Relaxed surfaces of AcPd2Pb (Pmma)

Miller indices refer to the conventional cell with roughly a = 5.9 Å, b = 4.5 Å, c = 7.5 Å. A slab's termination, or an adsorbate's site, needn't be the most stable one. Unless it was free, the lattice is the bulk crystal's, which may come from another functional.

A (001) slab (2 Ac, 2 Pb and 4 Pd atoms), relaxed in RPBE:
8
Lattice="4.4602 0 0 0 6.0488 0 0 0 21.4794" pbc="T T F"
Pb 2.23 1.512 7.934
Ac 0 4.537 8.885
Pd 0 1.512 9.647
Pd 2.23 0 10.74
Pd 2.23 3.024 10.74
Pd 0 4.537 11.832
Ac 0 1.512 12.594
Pb 2.23 4.537 13.545

A (001) slab with C added as an adsorbate (4 Ac, 1 C, 4 Pb and 8 Pd atoms), relaxed in RPBE with the first 10 atoms held:
17
Lattice="4.4602 6.0488 0 -4.4602 6.0488 0 0 0 21.4794" pbc="T T F"
Pb -2.23 7.561 6.684
Pb 2.23 7.561 6.684
Ac 0 4.537 7.635
Ac 0 10.585 7.635
Pd 0 1.512 8.397
Pd 0 7.561 8.397
Pd -2.23 3.024 9.49
Pd 2.23 3.024 9.49
Pd -2.23 6.049 9.49
Pd 2.23 6.049 9.49
Pd 0.085 4.538 10.639
Pd -0.178 10.61 10.748
Ac 0.086 1.54 11.414
Ac 0.212 7.486 11.405
C 2.641 5.844 11.496
Pb -2.22 4.559 12.23
Pb 2.133 4.034 12.714

A (001) slab with C added as an adsorbate (4 Ac, 1 C, 4 Pb and 8 Pd atoms), relaxed in RPBE with the first 10 atoms held:
17
Lattice="4.4602 6.0488 0 -4.4602 6.0488 0 0 0 21.4794" pbc="T T F"
Pb -2.23 7.561 6.684
Pb 2.23 7.561 6.684
Ac 0 4.537 7.635
Ac 0 10.585 7.635
Pd 0 1.512 8.397
Pd 0 7.561 8.397
Pd -2.23 3.024 9.49
Pd 2.23 3.024 9.49
Pd -2.23 6.049 9.49
Pd 2.23 6.049 9.49
Pd -0.241 4.552 10.791
Pd 0.241 10.601 10.791
Ac 0.102 1.464 11.405
Ac -0.102 7.513 11.405
C -2.23 5.703 11.511
Pb 2.23 4.546 12.178
Pb -2.23 3.898 12.873

A (001) slab with CH3 added as an adsorbate (4 Ac, 1 C, 3 H, 4 Pb and 8 Pd atoms), relaxed in RPBE with the first 10 atoms held:
20
Lattice="4.4602 6.0488 0 -4.4602 6.0488 0 0 0 21.4794" pbc="T T F"
Pb -2.23 7.561 6.684
Pb 2.23 7.561 6.684
Ac 0 4.537 7.635
Ac 0 10.585 7.635
Pd 0 1.512 8.397
Pd 0 7.561 8.397
Pd -2.23 3.024 9.49
Pd 2.23 3.024 9.49
Pd -2.23 6.049 9.49
Pd 2.23 6.049 9.49
Pd 0.002 4.537 10.62
Pd 0.002 10.587 10.62
Ac -0.226 1.514 11.438
Ac 0.209 7.562 11.441
Pb 2.234 4.145 12.252
Pb -2.227 4.927 12.252
C 2.136 7.572 13.493
H 1.604 6.674 13.88
H 1.565 8.445 13.883
H 3.061 7.595 14.11

A (001) slab with CH3 added as an adsorbate (4 Ac, 1 C, 3 H, 4 Pb and 8 Pd atoms), relaxed in RPBE with the first 10 atoms held:
20
Lattice="4.4602 6.0488 0 -4.4602 6.0488 0 0 0 21.4794" pbc="T T F"
Pb -2.23 7.561 6.684
Pb 2.23 7.561 6.684
Ac 0 4.537 7.635
Ac 0 10.585 7.635
Pd 0 1.512 8.397
Pd 0 7.561 8.397
Pd -2.23 3.024 9.49
Pd 2.23 3.024 9.49
Pd -2.23 6.049 9.49
Pd 2.23 6.049 9.49
Pd 0 4.541 10.621
Pd 0 10.59 10.621
Ac -0.218 1.521 11.439
Ac 0.218 7.569 11.439
Pb 2.23 4.136 12.249
Pb -2.23 4.916 12.254
C 2.231 7.684 13.506
H 2.233 6.664 13.942
H -1.371 2.151 13.988
H 1.37 8.197 13.99

A (001) slab (4 Ac, 4 Pb and 8 Pd atoms), relaxed in RPBE with the first 10 atoms held:
16
Lattice="4.4602 6.0488 0 -4.4602 6.0488 0 0 0 21.4794" pbc="T T F"
Pb -2.23 7.561 6.684
Pb 2.23 7.561 6.684
Ac 0 4.537 7.635
Ac 0 10.585 7.635
Pd 0 1.512 8.397
Pd 0 7.561 8.397
Pd -2.23 3.024 9.49
Pd 2.23 3.024 9.49
Pd -2.23 6.049 9.49
Pd 2.23 6.049 9.49
Pd 0 4.537 10.588
Pd 0 10.585 10.588
Ac -0.001 1.512 11.338
Ac 0.001 7.561 11.338
Pb -2.23 4.544 12.301
Pb 2.23 4.529 12.301
